Relaxed structures: amorphous SiO2/HfO2 with an oxide layer of 50% Sr and 50% Tb

Each slab has the added oxide between SiO2 below and HfO2 above. Learned potentials melted, quenched and relaxed it. DFT then relaxed only its middle, for up to 12 steps.

A slab (Hf24O106Si24Sr4Tb4), relaxed in r2SCAN:
162
Lattice="10.5 0 0 0 10.5 0 0 0 29" pbc="T T F"
O 0.125 0.099 5.26
O 0.422 7.996 5.317
O 2.744 9.601 5.466
O 8.546 9.056 5.563
O 8.246 1.367 5.684
Si 1.164 9.407 5.725
O 8.871 6.288 5.827
O 7.656 3.997 5.868
Si 9.131 0.048 5.966
Si 9.46 7.758 6.047
O 4.395 0.877 6.416
O 6.388 6.367 6.404
O 4.925 8.612 6.481
Si 7.702 5.45 6.603
Si 7.792 2.586 6.674
Si 3.871 9.848 6.651
O 3.899 6.18 7.124
O 3.931 3.467 7.228
Si 5.206 7.167 7.164
O 6.352 2.299 7.327
O 1.158 9.436 7.337
Si 4.771 2.083 7.46
O 9.299 10.493 7.596
O 9.624 7.905 7.683
O 8.867 2.793 7.885
Si 3.706 4.853 8.059
Si 10.282 9.322 8.143
O 7.91 5.144 8.208
O 3.472 9.816 8.239
O 5.641 7.363 8.729
O 2.251 5.004 8.758
O 4.45 1.598 8.973
Si 8.786 3.986 8.996
O 10.259 4.607 8.998
O 4.793 4.944 9.332
Si 3.788 0.157 9.629
O 10.256 9.258 9.743
Si 1.103 4.72 9.812
Si 5.17 6.43 9.947
O 2.345 1.002 9.996
O 5.43 10.268 10.118
O 10.216 1.21 10.425
O 8.373 3.826 10.53
O 1.376 3.358 10.645
O 3.787 6.946 10.618
Si 1.224 1.739 10.804
O 1.092 5.995 10.792
O 3.27 9.521 10.854
Si 9.649 10.223 10.888
O 7.992 10.201 11.02
Si 6.49 0.36 11.124
O 6.784 1.961 11.055
O 6.16 6.205 11.23
Si 3.587 8.206 11.643
Si 7.811 2.99 11.793
Sr 4.563 3.833 11.838
Si 1.385 6.292 12.331
O 10.151 9.751 12.323
O 1.197 1.578 12.457
O 3.931 1.778 12.479
O 9.046 2.304 12.646
O 2.233 7.734 12.554
O 4.976 8.101 12.561
O 5.973 0.132 12.689
Si 6.2 6.983 12.703
O 6.903 3.84 12.79
O 2.355 5.146 12.943
O 7.76 7.543 12.865
O 10.423 6.448 12.998
Si 4.508 0.634 13.399
Si 10.485 2.096 13.397
O 3.492 9.871 13.689
Si 9.086 7.029 13.763
Sr 8.016 10.076 13.926
O 5.689 6.212 14.015
Tb 1.179 9.584 13.954
O 0.472 3.368 14.299
O 10.306 0.883 14.502
O 9.712 8.265 14.613
O 8.557 5.831 14.708
O 4.379 3.82 14.8
Hf 2.441 4.212 14.773
O 4.954 1.159 14.888
Tb 6.863 4.393 14.918
Tb 4.395 8.19 15.125
O 6.245 8.975 15.345
O 8.017 2.54 15.696
O 2.185 5.809 15.864
O 2.198 9.216 16.015
O 2.372 2.765 16.217
Tb 10.124 2.28 16.25
Hf 4.566 2.373 16.34
Sr 10.122 6.292 16.481
O 6.046 3.782 16.976
Sr 7.421 9.549 17.355
O 6.012 1.172 17.501
O 4.067 7.625 17.512
O 9.134 3.984 17.564
O 0.986 1.043 17.722
O 8.871 1.034 17.7
O 9.056 7.929 17.675
O 3.535 1.027 17.808
Hf 7.489 2.601 17.844
O 3.707 4.22 17.895
Hf 2.639 6.115 17.876
Hf 2.191 9.781 17.931
O 1.161 4.641 18.272
O 1.261 7.484 18.252
Hf 2.199 2.728 18.377
O 5.967 9.515 19.241
Hf 4.973 0.81 19.3
O 6.043 6.129 19.265
Hf 9.994 8.017 19.33
Hf 10.038 0.823 19.362
Hf 9.977 4.245 19.391
Hf 5.052 4.413 19.399
Hf 4.95 7.806 19.378
O 0.76 9.69 19.354
O 6.074 2.69 19.479
O 3.474 9.589 19.643
O 0.709 2.564 19.708
O 8.67 2.636 19.782
O 3.483 6.128 19.784
O 9.263 6.091 19.79
O 3.529 2.565 19.871
O 8.793 9.665 19.854
O 4.676 0.857 21.467
O 9.928 0.858 21.479
O 4.676 4.364 21.472
O 9.927 4.36 21.48
O 4.675 7.856 21.469
O 9.928 7.855 21.479
O 2.149 0.857 21.665
O 7.4 0.858 21.669
O 2.146 4.36 21.659
O 7.402 4.358 21.669
O 2.146 7.854 21.665
O 7.4 7.858 21.671
Hf 3.265 2.609 21.947
Hf 3.264 9.606 21.949
Hf 8.518 2.608 21.959
Hf 3.266 6.108 21.951
Hf 8.518 6.11 21.963
Hf 8.516 9.608 21.961
Hf 0.683 0.856 23.06
Hf 5.926 0.857 23.053
Hf 0.684 4.357 23.06
Hf 5.93 4.358 23.056
Hf 0.681 7.855 23.063
Hf 5.926 7.857 23.057
O 4.633 2.609 23.421
O 9.888 2.608 23.433
O 4.632 6.116 23.43
O 9.885 6.113 23.439
O 4.633 9.609 23.422
O 9.889 9.609 23.432
O 1.831 2.61 23.476
O 7.074 2.608 23.48
O 1.83 6.103 23.483
O 7.074 6.106 23.485
O 1.831 9.604 23.482
O 7.075 9.608 23.485

A slab (Hf24O106Si24Sr4Tb4), relaxed in r2SCAN:
162
Lattice="10.5 0 0 0 10.5 0 0 0 29" pbc="T T F"
O 7.008 1.477 5.235
O 7.602 4.289 5.268
O 7.91 9.407 5.321
O 3.692 1.853 5.436
O 3.615 4.779 5.536
O 8.846 6.849 5.494
O 2.352 7.379 5.611
O 5.194 10.15 5.639
O 0.074 8.82 5.844
O 2.514 9.981 5.937
Si 6.789 10.482 5.88
Si 7.038 2.917 6.005
Si 9.007 8.393 6.046
Si 7.943 5.652 6.141
Si 3.836 0.393 6.189
Si 3.943 3.288 6.19
Si 1.629 8.667 6.332
Si 2.973 6.073 6.358
O 5.534 3.272 6.546
O 6.534 6.389 6.453
O 1.665 5.462 7.11
O 8.116 2.613 7.171
O 2.869 3.189 7.42
O 4.109 6.675 7.364
O 8.678 5.124 7.505
O 6.96 10.434 7.5
O 8.649 8.45 7.645
O 0.127 3.354 7.723
O 3.984 0.674 7.795
Si 5.672 6.67 7.784
Si 1.584 4.051 7.888
Si 9.042 3.619 8.019
O 1.655 8.47 7.958
Si 7.398 9.168 8.421
O 6.181 8.06 8.48
O 5.913 5.393 8.752
Si 1.317 9.271 9.318
O 10.313 9.87 9.277
Si 3.759 0.564 9.403
O 1.865 4.202 9.479
O 2.239 0.06 9.562
O 8.701 3.525 9.605
O 7.746 9.731 9.863
O 3.898 2.02 10.107
Si 5.688 5.107 10.308
O 4.696 10.085 10.332
O 0.243 5.963 10.459
Si 9.236 9.614 10.457
O 5.942 3.51 10.594
O 4.135 5.483 10.632
O 1.455 8.265 10.575
Si 1.107 4.663 10.797
O 9.367 8.066 11.001
Si 8.961 3.609 11.206
Si 4.838 2.548 11.317
O 0.138 3.445 11.292
Si 0.309 7.352 11.3
O 6.48 6.01 11.38
O 9.457 0.019 11.713
O 8.664 5.01 11.937
Si 4.934 10.136 11.977
O 2.035 5.049 12.075
Si 3.664 5.129 12.129
O 5.294 1.27 12.227
O 8.48 2.448 12.18
O 4.069 3.556 12.366
O 6.006 9.173 12.641
Tb 0.07 1.565 12.711
Si 7.279 5.431 12.713
O 3.493 9.762 12.739
O 0.521 7.243 12.873
O 2.284 1.607 13.011
O 4.011 6.13 13.322
O 6.481 4.214 13.385
Sr 8.958 8.854 13.45
Si 2.392 0.107 13.626
O 7.487 6.681 13.742
O 0.842 10.111 13.745
Tb 7.745 2.691 14.343
Tb 1.977 6.461 14.382
Tb 5.521 7.797 14.375
O 10.122 2.535 14.625
O 8.324 0.487 14.703
Sr 3.701 2.741 14.71
O 8.681 4.659 14.896
O 2.925 0.285 15.147
O 1.851 4.403 15.063
O 7.752 8.433 15.53
O 0.111 6.432 15.725
O 3.62 7.483 15.732
O 5.348 9.587 15.735
Hf 10.467 4.141 15.787
Hf 8.115 6.366 15.914
O 6.183 1.85 16.008
Sr 0.205 0.624 16.076
O 6.121 6.362 16.213
Hf 7.237 10.301 16.176
Hf 3.595 9.518 16.734
O 1.493 9.152 16.949
O 9.008 4.878 17.297
O 0.18 2.837 17.369
Hf 0.566 7.511 17.413
O 8.827 0.194 17.49
Hf 4.524 6.476 17.5
O 3.612 0.906 17.63
O 8.964 7.463 17.608
O 4.876 4.114 17.75
O 2.346 6.23 17.706
Hf 5.351 1.92 17.869
O 4.351 8.281 18.181
O 6.381 0.238 18.302
O 7.041 2.847 18.934
Hf 9.558 3.84 18.866
O 6.429 6.166 18.983
Hf 8.111 0.533 19.287
Sr 2.039 2.089 19.253
O 0.948 4.351 19.323
O 0.708 7.386 19.339
Hf 8.092 7.216 19.386
Hf 5.705 4.252 19.562
Hf 1.99 5.958 19.637
O 4.428 2.484 19.823
O 9.446 2.025 19.863
O 4.014 5.632 19.877
O 9.093 5.621 19.937
O 8.684 9.183 19.88
O 7.873 3.94 21.547
O 2.624 3.95 21.546
O 2.623 7.458 21.55
O 7.873 0.439 21.552
O 2.623 0.456 21.553
O 7.873 7.442 21.551
O 5.153 0.447 21.746
O 10.403 0.449 21.748
O 5.152 3.947 21.742
O 10.402 3.947 21.748
O 5.152 7.45 21.744
O 10.401 7.452 21.75
Hf 4.037 2.198 22.032
Hf 9.289 2.196 22.034
Hf 4.041 5.699 22.028
Hf 9.29 5.696 22.033
Hf 4.036 9.199 22.035
Hf 9.287 9.199 22.037
Hf 6.622 0.442 23.137
Hf 1.373 0.452 23.14
Hf 1.378 3.949 23.135
Hf 6.625 3.942 23.132
Hf 6.624 7.443 23.135
Hf 1.375 7.452 23.137
O 2.671 2.205 23.508
O 7.918 2.191 23.505
O 2.674 5.702 23.501
O 7.922 5.686 23.506
O 2.669 9.203 23.51
O 7.918 9.188 23.511
O 0.228 2.201 23.564
O 5.476 2.195 23.559
O 0.233 5.701 23.559
O 5.48 5.696 23.556
O 0.226 9.204 23.566
O 5.475 9.195 23.563

A slab (Hf24O106Si24Sr4Tb4), relaxed in r2SCAN:
162
Lattice="10.5 0 0 0 10.5 0 0 0 29" pbc="T T F"
O 0.666 5.363 5.137
O 9.705 2.914 5.219
O 2.442 7.147 5.506
O 10.183 0.298 5.646
O 4.953 0.424 5.577
O 7.594 1.298 5.657
O 0.193 8.203 5.743
O 2.316 9.972 5.744
Si 9.18 1.547 5.995
Si 10.303 4.247 5.952
O 4.221 5.457 5.985
Si 0.956 6.766 5.96
O 5.508 2.968 6.113
O 4.506 8.368 6.205
Si 0.749 9.684 6.209
Si 6.073 1.426 6.26
O 6.653 5.391 6.25
Si 3.874 9.891 6.28
O 9.153 5.271 6.411
Si 3.725 6.947 6.442
Si 5.353 4.503 6.63
O 0.578 3.699 7.274
Si 7.882 5.614 7.256
O 9.308 1.839 7.594
O 0.909 6.389 7.559
O 6.154 0.969 7.825
O 0.769 9.697 7.842
O 3.804 10.355 7.844
O 7.91 7.113 7.906
O 3.369 6.848 8.039
O 5.13 4.514 8.251
Si 10.492 2.656 8.369
O 7.689 4.542 8.477
O 1.204 1.643 8.747
Si 2.011 6.292 8.745
Si 4.909 0.551 8.794
Si 0.847 0.1 9.201
Si 6.321 4.855 9.326
O 4.433 1.996 9.399
O 2.309 4.864 9.475
Si 7.923 7.498 9.487
O 9.791 3.298 9.636
O 7.658 9.046 9.847
O 9.889 10.441 9.888
O 6.644 6.397 9.981
O 1.47 7.173 10.025
O 5.247 10.083 9.969
O 9.362 7.182 10.112
O 7.87 1.4 10.315
O 1.942 10.198 10.33
O 5.78 3.976 10.574
Si 8.42 10.339 10.604
Sr 4.458 8.063 10.69
Si 4.83 2.623 10.797
Si 8.758 2.7 10.752
Si 2.666 4.689 11.092
Si 0.188 7.33 11.075
O 3.428 3.193 11.407
O 8.139 4.103 11.361
O 3.754 5.754 11.568
O 5.569 1.793 11.948
O 1.328 4.27 11.919
O 0.482 8.712 11.853
Si 1.736 9.778 11.933
O 9.688 2.321 11.998
O 10.321 6.31 12.242
O 8.477 10.049 12.187
O 3.112 9.105 12.413
Tb 6.228 5.292 12.568
Hf 9.729 4.464 12.718
O 5.9 7.415 12.831
O 1.236 0.523 12.873
Tb 2.116 2.613 13.248
Si 5.766 2.042 13.564
O 8.189 5.277 13.743
Tb 9.47 0.932 13.762
O 5.684 3.627 13.881
Sr 7.986 8.18 13.861
O 4.3 1.389 14.1
O 7.189 1.526 14.13
O 10.402 3.088 14.127
Tb 4.295 8.233 14.188
O 1.871 7.539 14.628
O 2.035 4.337 14.705
O 6.082 9.286 15.167
O 4.287 6.369 15.296
O 9.888 9.566 15.268
O 2.998 9.87 15.403
Si 3.56 0.901 15.51
O 2.207 1.788 15.543
Sr 7.743 3.573 15.588
Hf 2.495 5.958 15.735
Hf 1.222 8.941 15.854
O 9.645 1.653 16.046
Hf 0.778 3.209 16.041
O 10.042 4.8 16.339
O 4.616 1.01 16.698
Hf 5.971 10.007 16.947
O 1.46 7.402 17.168
Hf 9.28 0.149 17.313
O 2.325 4.534 17.279
O 7.874 9.066 17.539
O 7.282 1.072 17.695
O 4.679 8.743 17.673
O 0.602 9.725 17.769
O 0.453 2.951 18.016
O 7.915 3.907 17.98
Hf 10.032 4.682 18.301
Si 2.484 4.926 18.865
O 3.612 6.063 18.948
O 8.867 6.362 18.884
O 9.447 1.006 19.121
Hf 0.895 7.916 19.116
O 1.05 5.796 19.171
O 6.261 6.644 19.171
Hf 7.86 2.186 19.31
Hf 7.813 8.115 19.301
Hf 4.469 7.781 19.356
Sr 1.449 1.341 19.46
Hf 7.361 5.081 19.556
O 2.566 8.706 19.811
O 6.272 3.493 19.937
O 2.549 3.684 19.861
O 9.654 8.728 19.868
O 6.114 9.031 19.939
O 9.184 3.756 19.973
O 0.809 7.529 21.545
O 7.803 7.53 21.548
O 0.801 2.279 21.563
O 4.304 2.276 21.558
O 7.802 2.28 21.557
O 4.304 7.527 21.555
O 0.809 4.804 21.747
O 4.306 4.804 21.748
O 7.807 4.807 21.746
O 0.807 10.059 21.741
O 7.805 10.057 21.749
O 4.308 10.055 21.754
Hf 2.557 3.688 22.041
Hf 6.056 3.69 22.037
Hf 9.555 3.692 22.042
Hf 2.556 8.941 22.033
Hf 6.057 8.942 22.039
Hf 9.556 8.944 22.027
Hf 0.805 1.024 23.143
Hf 4.307 1.027 23.143
Hf 7.806 1.028 23.141
Hf 0.809 6.281 23.131
Hf 4.308 6.275 23.138
Hf 7.808 6.28 23.134
O 2.556 2.321 23.517
O 6.054 2.321 23.512
O 9.55 2.324 23.519
O 2.551 7.573 23.508
O 6.06 7.57 23.511
O 9.557 7.575 23.498
O 2.559 5.13 23.563
O 6.057 5.128 23.562
O 9.558 5.135 23.561
O 2.553 10.378 23.562
O 6.059 10.379 23.57
O 9.558 10.38 23.559

A slab (Hf24O106Si24Sr4Tb4), relaxed in r2SCAN:
162
Lattice="10.5 0 0 0 10.5 0 0 0 30" pbc="T T F"
O 9.567 7.525 5.521
O 6.724 8.22 5.499
O 1.742 6.793 5.977
O 4.538 7.1 6.02
Si 8.147 7.855 6.289
Si 5.357 8.448 6.438
Si 0.199 6.823 6.499
O 7.968 3.675 6.669
O 10.166 5.298 6.749
Si 3.17 6.574 6.749
O 4.016 9.436 6.78
O 5.403 3.307 6.949
O 6.979 1.038 6.962
O 3.407 5.007 7
O 7.877 6.436 7.133
O 8.493 9.266 7.071
Si 6.842 2.643 7.297
Si 8.683 5.002 7.355
O 6.141 8.973 7.795
Si 7.304 10.127 7.782
Si 4.506 4.257 7.916
O 0.11 7.643 7.901
O 3.148 7.397 8.153
Si 3.329 9.028 8.228
O 1.824 9.548 8.478
O 5.345 5.358 8.829
O 6.963 2.756 8.907
O 3.683 3.305 8.927
O 8.854 4.557 8.928
Si 0.592 8.653 9.065
O 7.638 0.006 9.309
O 4.172 9.455 9.544
O 10.077 9.801 9.548
O 9.391 1.949 9.555
Si 8.349 3.202 9.652
Si 9.026 0.409 10.073
Si 5.219 5.803 10.381
O 0.899 7.699 10.368
Si 3.821 3.14 10.544
O 4.29 7.093 10.651
O 2.235 3.173 10.944
O 6.704 6.007 11.003
Si 4.166 8.672 10.984
O 8.042 3.747 11.149
O 9.424 6.116 11.101
O 4.721 2.019 11.163
O 4.481 4.576 11.158
Si 0.358 6.732 11.543
O 8.567 0.517 11.609
Si 8.091 5.345 11.622
O 2.867 9.171 11.799
O 1.427 5.546 11.915
O 5.432 8.913 12.016
O 0.761 0.418 12.113
Si 1.554 3.928 12.172
Sr 6.229 0.796 12.376
O 0.093 3.435 12.598
Si 2.046 10.241 12.73
O 0.096 7.464 12.988
Tb 9.697 1.547 13.197
O 7.973 5.373 13.2
O 3.103 0.904 13.257
O 2.588 3.6 13.455
Sr 5.735 4.552 13.451
Si 5.572 8.327 13.593
O 7.543 2.397 13.844
O 5.071 6.851 13.912
O 7.064 8.757 14.054
O 1.573 9.394 14.064
Si 2.595 2.126 14.199
Sr 10.016 5.08 14.417
Si 0.574 8.18 14.386
O 4.572 9.353 14.418
O 1.096 1.778 14.668
O 9.758 8.665 15.243
O 1.253 7.108 15.385
O 8.8 0.615 15.547
O 3.619 2.182 15.462
O 5.999 0.676 15.69
O 5.796 3.648 15.74
Hf 7.444 2.223 15.797
Hf 7.813 9.36 15.824
Si 4.813 10.038 15.891
O 9.413 3.058 16.015
Sr 3.663 7.043 16.042
O 3.296 4.614 16.333
Si 4.322 3.37 16.355
O 9.434 5.652 16.543
Tb 0.234 1.315 16.557
O 3.332 9.911 16.562
O 5.779 8.956 16.695
Tb 10.225 7.489 17.247
O 8.143 8.338 17.431
O 7.598 3.061 17.741
Hf 9.529 4.14 17.811
O 0.856 2.941 17.936
O 4.542 3.003 17.953
O 7.681 0.352 18.291
O 1.091 0.357 18.363
O 0.683 5.548 18.446
O 4.76 5.611 18.402
O 4.657 0.353 18.523
Tb 2.579 4.346 18.508
O 1.696 8.026 18.572
Hf 2.803 9.712 18.569
O 7.975 5.348 18.656
Hf 6.25 9.484 18.747
Hf 6.271 4.226 18.758
O 4.302 8.376 18.983
O 9.73 7.83 19.544
O 9.549 2.755 19.629
Hf 8.029 1.431 19.942
Hf 0.807 1.656 19.899
Hf 4.458 1.618 20.021
O 2.697 2.687 19.989
Hf 0.881 6.754 20.035
Hf 4.71 6.761 20.027
O 6.551 7.91 19.958
O 6.225 2.714 20.07
Hf 8.188 6.717 20.066
O 2.821 0.132 20.44
O 2.806 5.812 20.365
O 6.277 0.159 20.513
O 9.746 0.394 20.527
O 6.25 5.412 20.524
O 9.812 5.524 20.623
O 4.534 1.428 22.147
O 8.027 1.434 22.147
O 1.03 6.676 22.142
O 4.526 6.679 22.145
O 8.026 6.681 22.142
O 1.022 1.427 22.15
O 1.028 4.147 22.338
O 4.527 4.149 22.335
O 8.027 4.154 22.342
O 1.025 9.399 22.339
O 4.526 9.401 22.344
O 8.026 9.404 22.338
Hf 2.776 0.013 22.63
Hf 6.276 0.019 22.632
Hf 9.776 0.019 22.631
Hf 2.777 5.265 22.625
Hf 6.276 5.268 22.625
Hf 9.778 5.266 22.625
Hf 1.026 2.68 23.733
Hf 4.528 2.682 23.729
Hf 8.027 2.681 23.734
Hf 1.025 7.927 23.728
Hf 4.525 7.928 23.731
Hf 8.025 7.931 23.727
O 2.779 1.385 24.099
O 6.28 1.387 24.107
O 9.774 1.386 24.108
O 2.777 6.632 24.1
O 6.275 6.636 24.099
O 9.778 6.635 24.096
O 2.777 3.826 24.155
O 6.274 3.83 24.154
O 9.778 3.829 24.157
O 2.773 9.075 24.158
O 6.276 9.077 24.157
O 9.774 9.076 24.155

A slab (Hf24O106Si24Sr4Tb4), relaxed in r2SCAN:
162
Lattice="10.5 0 0 0 10.5 0 0 0 29" pbc="T T F"
O 8.241 4.316 5.087
O 5.349 4.508 5.219
O 0.232 5.026 5.206
O 10.277 2.437 5.608
O 2.716 5.594 5.62
O 0.695 7.567 5.676
Si 9.689 3.949 5.792
Si 6.854 4.629 5.901
O 0.072 10.287 5.855
O 8.18 1.117 6.048
Si 1.188 6.043 6.023
O 2.595 9.152 6.035
Si 3.985 4.705 6.145
O 5.634 1.477 6.268
Si 0.996 9.025 6.343
Si 9.772 1.103 6.406
O 3.477 3.138 6.383
O 6.851 6.189 6.411
O 5.046 8.304 6.848
Si 7.044 1.832 6.963
Si 4.295 1.884 7.08
O 6.988 3.467 7.053
Si 3.743 9.258 7.184
O 3.729 0.395 7.398
O 9.613 4.097 7.419
O 4.532 5.652 7.395
Si 5.669 6.847 7.35
O 0.929 5.877 7.634
O 0.747 9.041 7.953
O 9.845 1.242 8.058
O 7.288 1.22 8.459
O 4.702 2.615 8.465
Si 10.188 5.199 8.458
O 3.22 8.6 8.577
O 8.946 6.193 8.742
O 6.398 7.083 8.775
Si 1.804 9.207 9.176
Si 5.842 1.719 9.434
Si 9.413 1.472 9.616
Si 7.626 6.433 9.573
O 2.046 0.21 9.736
O 8.633 2.908 9.715
O 0.313 4.592 9.806
O 7.048 5.05 10.16
O 1.125 8.195 10.194
O 5.228 0.469 10.268
O 2.442 3.008 10.263
O 8.751 0.218 10.45
O 0.196 1.828 10.519
Si 1.762 1.505 10.737
O 6.273 2.705 10.653
Si 7.611 3.628 10.695
Si 1.599 4.361 10.81
O 2.292 5.902 10.808
O 7.941 7.378 10.837
Si 1.355 7.132 11.364
O 10.377 6.583 11.793
Si 5.38 10.409 11.847
O 4.365 9.095 11.948
O 6.891 9.795 12.003
Si 8.473 10.269 12.029
O 8.358 3.878 12.101
Si 8.969 7.276 12.124
O 2.074 1.249 12.259
Sr 5.679 6.866 12.271
O 1.453 4.106 12.362
O 1.888 8.073 12.549
O 9.207 8.829 12.502
Sr 3.927 2.992 12.773
O 5.117 0.917 13.037
O 9.018 0.82 13.077
O 6.07 4.669 13.097
O 8.112 6.338 13.156
Si 3.31 8.598 13.165
Si 7.636 4.71 13.366
Sr 10.429 2.811 13.489
O 3.952 7.252 13.753
O 2.988 9.707 14.238
Sr 0.596 10.177 14.479
O 8.355 4.059 14.624
O 3.359 2.341 14.979
Tb 4.563 0.399 15.368
O 10.423 1.739 15.848
Tb 3.095 7.151 15.938
O 1.617 5.165 16.032
O 4.398 5.252 15.986
O 1.01 8.478 15.992
O 4.952 8.782 16.031
Tb 8.284 2.492 16.122
O 6.384 1.34 16.241
Hf 3.119 3.804 16.235
O 1.696 0.01 17.712
O 1.776 3.285 17.741
O 7.037 3.392 17.744
O 9.664 3.512 17.741
O 4.349 0.197 17.766
O 4.36 3.272 17.847
O 9.754 6.829 17.79
O 9.63 10.45 17.779
Hf 0.496 1.624 17.927
Hf 0.613 5.214 17.903
O 1.744 6.971 17.878
O 4.253 7.068 17.896
Hf 0.531 8.693 17.864
Hf 5.497 8.755 17.931
Tb 5.705 5.293 18.014
Hf 5.845 1.657 18.249
O 6.93 7.36 18.207
O 6.82 10.194 18.48
Hf 8.513 0.072 19.437
Hf 8.401 3.539 19.388
Hf 8.511 6.827 19.365
Hf 3.03 10.488 19.366
Hf 3.078 3.377 19.47
O 1.95 5.122 19.464
Hf 3.022 6.961 19.469
O 1.882 8.761 19.543
O 1.938 1.683 19.624
O 7.298 5.195 19.583
O 9.816 1.716 19.746
O 7.308 1.802 19.661
O 9.82 5.18 19.823
O 9.452 8.698 19.795
O 4.479 8.781 19.806
O 4.509 1.708 19.898
O 4.44 5.201 19.854
O 3.342 3.467 21.523
O 8.592 3.461 21.524
O 3.341 6.962 21.523
O 8.591 6.965 21.523
O 3.34 10.461 21.522
O 8.591 10.463 21.524
O 0.622 3.462 21.72
O 5.87 3.462 21.721
O 0.62 6.958 21.72
O 5.87 6.964 21.719
O 0.618 10.461 21.72
O 5.871 10.463 21.72
Hf 4.758 1.712 22.004
Hf 10.007 1.712 22.006
Hf 4.756 5.213 22.006
Hf 10.007 5.21 22.007
Hf 4.756 8.713 22.005
Hf 10.006 8.709 22.006
Hf 2.094 3.461 23.11
Hf 7.344 3.462 23.11
Hf 2.094 6.959 23.11
Hf 7.342 6.962 23.109
Hf 2.093 10.46 23.107
Hf 7.345 10.462 23.111
O 0.949 1.712 23.533
O 3.39 1.714 23.475
O 6.198 1.712 23.535
O 8.641 1.715 23.481
O 0.947 5.21 23.536
O 3.39 5.215 23.482
O 6.197 5.214 23.534
O 8.638 5.213 23.478
O 0.95 8.71 23.53
O 3.391 8.712 23.48
O 6.199 8.715 23.533
O 8.642 8.712 23.482

A slab (Hf24O106Si24Sr4Tb4), relaxed in r2SCAN:
162
Lattice="10.5 0 0 0 10.5 0 0 0 29" pbc="T T F"
O 6.974 1.133 5.12
O 1.548 0.157 5.345
O 4.211 0.313 5.301
O 9.504 0.503 5.311
O 8.792 3.213 5.31
Si 8.408 1.641 5.709
O 10.424 8.464 5.838
Si 5.689 0.572 5.971
Si 2.854 0.858 6.017
O 9.564 5.928 5.958
Si 0.152 10.073 6.004
O 3.076 2.492 6.092
O 7.142 5.053 6.237
Si 8.686 4.574 6.255
O 6.045 9.573 6.465
Si 9.586 7.378 6.736
O 8.088 7.968 6.835
O 4.683 4.481 6.854
O 5.433 1.809 7.008
Si 4.251 2.934 7.153
O 8.391 1.663 7.344
Si 5.97 5.375 7.301
O 5.741 6.997 7.38
Si 6.633 8.383 7.378
O 2.651 0.529 7.627
O 0.215 10.229 7.64
O 0.504 2.255 7.682
O 9.149 4.119 7.749
Si 9.465 2.589 8.146
Si 1.196 0.878 8.261
O 10.138 7.206 8.269
O 3.826 2.789 8.693
O 6.43 4.784 8.737
O 6.766 9.087 8.82
Sr 8.996 10.156 9.581
O 9.122 2.239 9.672
O 0.94 0.64 9.821
O 8.779 5.719 9.818
O 3.169 5.089 9.863
Si 9.967 6.801 9.857
O 4.397 9.596 10.04
O 6.586 0.697 10.094
Si 3.505 3.508 10.11
Si 7.241 5.324 10.069
Si 5.993 9.744 10.139
O 2.535 7.859 10.297
O 0.775 5.985 10.385
O 6.532 6.729 10.438
O 2.192 2.701 10.614
Si 2.332 6.257 10.673
O 9.695 8.123 10.735
Si 3.251 9.112 11.081
Si 1.628 1.312 11.161
O 4.64 3.186 11.225
O 7.201 4.313 11.302
Tb 7.478 2.163 11.352
O 6.524 8.995 11.494
O 2.509 10.496 11.59
Si 6.649 7.421 11.903
O 8.953 0.328 11.958
O 2.87 6.052 12.19
O 0.657 1.634 12.39
O 3.778 8.508 12.46
O 5.48 6.673 12.735
O 7.927 7.159 12.845
Si 4.571 2.865 12.874
O 5.605 1.56 13.048
Si 3.914 6.981 13.021
Tb 9.471 8.758 12.989
Si 9.662 1.302 13.078
O 8.741 2.613 13.211
O 3.125 2.423 13.36
O 0.882 8.079 13.609
O 5.156 4.081 13.726
Sr 7.378 4.815 13.752
O 10.11 0.409 14.328
Tb 2.03 0.73 14.383
O 6.887 10.279 14.433
Si 5.571 0.697 14.545
O 3.702 6.904 14.575
O 4.213 10.212 14.688
Si 0.777 8.109 15.255
O 9.612 8.197 15.403
Sr 3.55 4.003 15.62
O 1.75 9.412 15.654
O 5.48 1.76 15.753
Hf 3.703 8.496 15.803
O 2.104 1.984 16.007
O 1.673 6.991 16.05
Tb 7.509 8.971 16.013
O 5.617 7.868 16.206
Sr 9.054 1.639 17.335
O 7.089 0.092 17.459
O 3.9 0.344 17.736
O 7.143 2.907 17.749
O 7.388 5.637 17.738
O 3.874 5.693 17.704
O 3.927 2.978 17.824
O 3.542 8.216 17.78
Hf 5.616 1.56 17.949
O 0.518 2.726 17.933
O 0.219 5.519 17.877
Hf 2.284 1.736 18.014
O 0.234 8.07 17.991
O 7.508 8.074 18.026
Hf 5.661 6.786 18.117
Hf 1.939 6.755 18.161
Hf 9.103 6.689 18.385
O 9.181 10.497 19.113
O 1.867 0.067 19.161
Hf 3.811 9.53 19.338
Hf 0.292 4.058 19.392
Hf 7.339 4.088 19.359
Hf 3.885 4.27 19.414
Hf 7.374 9.576 19.373
Hf 0.28 9.373 19.478
O 5.623 0.133 19.557
O 2.088 5.291 19.554
O 5.628 5.355 19.584
O 5.473 8.089 19.689
O 2.212 2.79 19.846
O 5.574 2.8 19.815
O 9.046 2.845 19.821
O 9.037 5.322 19.766
O 9.078 8.049 19.944
O 2.099 8.052 19.85
O 0.333 3.963 21.511
O 3.825 3.963 21.508
O 7.337 3.961 21.511
O 0.332 9.212 21.504
O 3.829 9.211 21.503
O 7.337 9.211 21.505
O 0.33 1.435 21.706
O 3.828 1.434 21.703
O 7.333 1.433 21.7
O 0.329 6.682 21.704
O 3.831 6.683 21.703
O 7.329 6.681 21.7
Hf 5.58 2.548 21.987
Hf 2.079 2.55 21.994
Hf 9.082 2.552 21.992
Hf 2.079 7.797 21.985
Hf 5.581 7.798 21.988
Hf 9.08 7.799 21.986
Hf 0.329 5.212 23.097
Hf 3.829 5.211 23.095
Hf 7.33 5.214 23.094
Hf 0.33 10.459 23.091
Hf 3.829 10.459 23.09
Hf 7.332 10.463 23.09
O 2.079 1.105 23.521
O 5.581 1.107 23.513
O 9.079 1.109 23.519
O 2.082 3.916 23.471
O 5.577 3.917 23.459
O 9.085 3.917 23.469
O 2.079 6.359 23.518
O 5.581 6.359 23.521
O 9.076 6.36 23.518
O 2.082 9.162 23.46
O 5.581 9.166 23.459
O 9.083 9.166 23.461
